Relaxed structures: I41/amd YSi2(001) on Fm-3m CaS(100)

5 cells of YSi2(001) on 5 of CaS(100), with [210] along [01-3]; the film is strained by +1.7% and +1.7% in the plane and −2.5% along its normal. The learned potential PET-MAD placed the film on the substrate, for up to three pairs of terminations. DFT then relaxed up to 6 Å on each side of the interface, with the rest of the substrate held and the rest of the film rigid, and the same atoms of each slab alone.

The interface (35 Ca, 35 S, 40 Si and 20 Y atoms), relaxed in r2SCAN+rVV10:
130
Lattice="4.0193 8.0386 0 -8.0386 4.0193 0 0 0 46.08" pbc="T T F"
S -2.006 2.008 6.746
S -6.026 6.027 6.746
S -2.006 6.027 6.746
S 2.013 6.027 6.746
S -2.006 10.046 6.746
Ca -4.016 4.017 6.828
Ca 0.003 4.017 6.828
Ca -4.016 8.036 6.828
Ca 0.003 8.036 6.828
Ca -4.016 12.055 6.828
S 0 -0.001 9.621
Ca -2.007 2.009 9.586
S -4.019 4.019 9.621
S 0 4.019 9.621
Ca -6.027 6.028 9.586
Ca -2.007 6.028 9.586
Ca 2.012 6.028 9.586
S -4.019 8.038 9.621
S 0 8.038 9.621
Ca -2.007 10.047 9.586
Ca 0 0 12.444
S -2.01 2.01 12.444
Ca -4.019 4.019 12.444
Ca 0 4.019 12.444
S -6.029 6.029 12.444
S -2.01 6.029 12.444
S 2.01 6.029 12.444
Ca -4.019 8.039 12.444
Ca 0 8.039 12.444
S -2.01 10.048 12.444
S 0 0 15.286
Ca -2.01 2.01 15.286
S -4.019 4.019 15.286
S 0 4.019 15.286
Ca -6.029 6.029 15.286
Ca -2.01 6.029 15.286
Ca 2.01 6.029 15.286
S -4.019 8.039 15.286
S 0 8.039 15.286
Ca -2.01 10.048 15.286
Ca 0 0 18.128
S -2.01 2.01 18.128
Ca -4.019 4.019 18.128
Ca 0 4.019 18.128
S -6.029 6.029 18.128
S -2.01 6.029 18.128
S 2.01 6.029 18.128
Ca -4.019 8.039 18.128
Ca 0 8.039 18.128
S -2.01 10.048 18.128
S -0.001 0.001 20.924
Ca -2.018 2.012 20.951
S -4.009 4.039 20.975
S -0.017 4.032 20.978
Ca -6.029 6.038 20.953
Ca -2.01 6.03 20.971
Ca 2.008 6.023 20.954
S -4.004 8.029 20.978
S -0.012 8.022 20.976
Ca -2.002 10.049 20.951
Ca -0.001 0.003 23.712
S -2.02 2 23.732
S -6.042 6.037 23.744
S 2.019 6.026 23.745
S -2.002 10.063 23.732
Ca -4.045 4.003 23.815
Ca 0.017 3.992 23.821
Ca -4.04 8.071 23.819
Ca 0.024 8.06 23.816
S -2.012 6.033 23.969
Si 0.929 5.65 26.546
Si -4.963 6.425 26.545
Si -2.368 3.091 26.563
Si -1.664 8.984 26.56
Si -0.009 0.011 26.739
Y -2.016 6.037 26.715
Y 0.389 2.853 27.795
Y -5.244 3.633 27.77
Y 1.208 8.443 27.771
Y -4.423 9.224 27.792
Si 0.658 5.669 28.84
Si -4.694 6.41 28.84
Si -2.459 3.301 28.861
Si -1.577 8.778 28.86
Si -0.008 0.01 28.977
Si -4.027 2.019 30.066
Si -0.875 4.47 30.082
Si -6.394 5.294 30.063
Si 2.361 6.782 30.063
Si -3.159 7.606 30.082
Y -1.226 1.604 31.249
Y -2.81 10.471 31.249
Y 2.002 4.028 31.254
Y -3.628 4.835 31.263
Y -0.408 7.24 31.263
Si -4.032 2.016 32.352
Si -0.816 4.427 32.352
Si -6.443 5.231 32.352
Si 2.399 6.839 32.352
Si -3.228 7.643 32.352
Si 0.398 2.826 33.545
Si -5.229 3.63 33.545
Si -2.014 6.042 33.545
Si 1.202 8.453 33.545
Si -4.425 9.257 33.545
Y -0.006 0.012 34.659
Y -2.417 3.227 34.659
Y 0.798 5.639 34.659
Y -4.829 6.442 34.659
Y -1.613 8.854 34.659
Si 0.399 2.824 35.838
Si -5.228 3.628 35.838
Si -2.013 6.04 35.838
Si 1.203 8.451 35.838
Si -4.424 9.255 35.838
Si -1.214 1.624 37.049
Si 2.002 4.036 37.049
Si -3.625 4.84 37.049
Si -0.41 7.251 37.049
Si -2.821 10.467 37.049
Y -4.022 2.02 38.254
Y -0.807 4.432 38.254
Y -6.434 5.236 38.254
Y 2.409 6.844 38.254
Y -3.218 7.647 38.254
Si -1.211 1.614 39.327
Si 2.005 4.026 39.327
Si -3.622 4.83 39.327
Si -0.407 7.241 39.327
Si -2.818 10.457 39.327

The strained slab of I41/amd YSi2(001) alone (40 Si and 20 Y atoms), relaxed in r2SCAN+rVV10:
60
Lattice="4.0193 8.0386 0 -8.0386 4.0193 0 0 0 25.92" pbc="T T F"
Si -0.008 0.012 6.631
Si -2.42 3.228 6.631
Si 0.796 5.639 6.631
Si -4.831 6.443 6.631
Si -1.616 8.854 6.631
Y 0.394 2.826 7.732
Y -5.234 3.63 7.732
Y -2.018 6.042 7.732
Y 1.197 8.453 7.732
Y -4.43 9.257 7.732
Si -0.009 0.014 8.891
Si -2.421 3.229 8.891
Si 0.794 5.641 8.891
Si -4.832 6.445 8.891
Si -1.617 8.856 8.891
Si -4.026 2.021 10.086
Si -0.811 4.432 10.086
Si -6.438 5.236 10.086
Si 2.405 6.844 10.086
Si -3.223 7.648 10.086
Y -1.214 1.619 11.258
Y 2.001 4.03 11.258
Y -3.626 4.834 11.258
Y -0.41 7.246 11.258
Y -2.822 10.461 11.258
Si -4.031 2.018 12.361
Si -0.816 4.429 12.361
Si -6.443 5.233 12.361
Si 2.4 6.841 12.361
Si -3.228 7.645 12.361
Si 0.398 2.829 13.553
Si -5.229 3.633 13.553
Si -2.014 6.044 13.553
Si 1.202 8.456 13.553
Si -4.425 9.259 13.553
Y -0.005 0.014 14.668
Y -2.417 3.229 14.668
Y 0.798 5.641 14.668
Y -4.829 6.445 14.668
Y -1.613 8.856 14.668
Si 0.399 2.827 15.847
Si -5.228 3.631 15.847
Si -2.012 6.042 15.847
Si 1.203 8.454 15.847
Si -4.424 9.258 15.847
Si -1.214 1.627 17.058
Si 2.002 4.038 17.058
Si -3.625 4.842 17.058
Si -0.41 7.254 17.058
Si -2.821 10.469 17.058
Y -4.022 2.023 18.263
Y -0.807 4.434 18.263
Y -6.434 5.238 18.263
Y 2.409 6.846 18.263
Y -3.218 7.65 18.263
Si -1.211 1.617 19.336
Si 2.005 4.028 19.336
Si -3.622 4.832 19.336
Si -0.407 7.244 19.336
Si -2.818 10.459 19.336
